Relaxed crystal structures

Ca3LaGe2 (Pmc21), relaxed in PBEsol:
{"group": "Pmc2_1", "cell": {"a": 4.773, "b": 9.147, "c": 7.56}, "sites": [["Ca", "2a", 0, 0.0798, 0], ["Ca", "2a", 0, 0.316, 0.372], ["Ca", "2b", 0.5, 0.1704, 0.6753], ["La", "2b", 0.5, 0.4373, 0.0482], ["Ge", "2a", 0, 0.3637, 0.7727], ["Ge", "2b", 0.5, 0.1477, 0.2672]]}
